Computed properties of BeZnCuGaSe4 (I-4)

This crystal was built from Be2CuGaSe4 (I-42m; itself a constructed crystal) by replacing 50% of the Be by Zn in an ordered pattern.

Method
We optimised the atoms and lattice with plane-wave PBEsol in GPAW, keeping the symmetry. For comparison we relaxed it with the hybrid HSE06 (VASP), the machine-learned potential PET-OMAD-S and r2SCAN (GPAW).

Computing times, on virtual CPUs of a shared Intel Xeon server
Method | k-points | One run
PBEsol (GPAW) | 6×6×6 | 2.9 min on 2 CPUs
r2SCAN (GPAW) | 6×6×6 | 11 min on 8 CPUs
TASK (VASP) | 6×6×6 | not given
PBE0 (VASP) | 3×3×3 | not given
HSE06 (VASP) | 3×3×3 | not given
PET-OMAD-S | n/a | under 1 s on 1 CPU
One run is the wall time to compute the 8-atom cell from scratch, at fixed geometry with those k-points, plus any analysis of its bands, orbitals and charges, which differs between methods. Semilocal runs correct the energies, forces and stresses of PBE0 (VASP) and HSE06 (VASP) for a coarse k-mesh, and a single run's time leaves them out.

The HSE06 k-mesh is coarse, which can put its gap about 0.05 eV off.

Structure
The crystal is tetragonal, I-4 (No. 82), with a = 5.499 Å, c = 10.877 Å. Its sites are Zn 2d (1/2, 0, 1/4); Be 2c (0, 1/2, 1/4); Cu 2a (0, 0, 0); Ga 2b (0, 0, 1/2); Se 8g (0.238, 0.270, 0.3701). Be has 4 Se at 2.24 Å; Zn has 4 Se at 2.45 Å; Ga has 4 Se at 2.43 Å.

Properties
Band gap (eV): PBEsol gives 1.13, HSE06 gives 2.38, r2SCAN gives 1.62
Formation energy (eV/atom): PBEsol gives −0.588, HSE06 gives −0.762, PET-OMAD-S gives −0.589
Volume per atom (Å³): PBEsol gives 20.55, HSE06 gives 20.97, PET-OMAD-S gives 20.40, r2SCAN gives 20.81
Bulk modulus (GPa): PBEsol gives 72, PET-OMAD-S gives 68, r2SCAN gives 72
Harmonic-mean electron mass (m_e): PBEsol gives 0.116, HSE06 gives 0.160
Harmonic-mean hole mass (m_e): PBEsol gives 0.29, HSE06 gives 0.36
Shear modulus (GPa): PBEsol gives 34, PET-OMAD-S gives 33, r2SCAN gives 36

In PBEsol the gap is direct; the valence edge is mainly Cu d and Se p. PBE0 typically makes a semiconductor's gap 0.5 eV too wide. The hybrid PBE0 in the program VASP disagrees on the band gap, giving 3.03 eV.

Stability
At 0 K, PBEsol finds no imaginary vibration at the zone centre.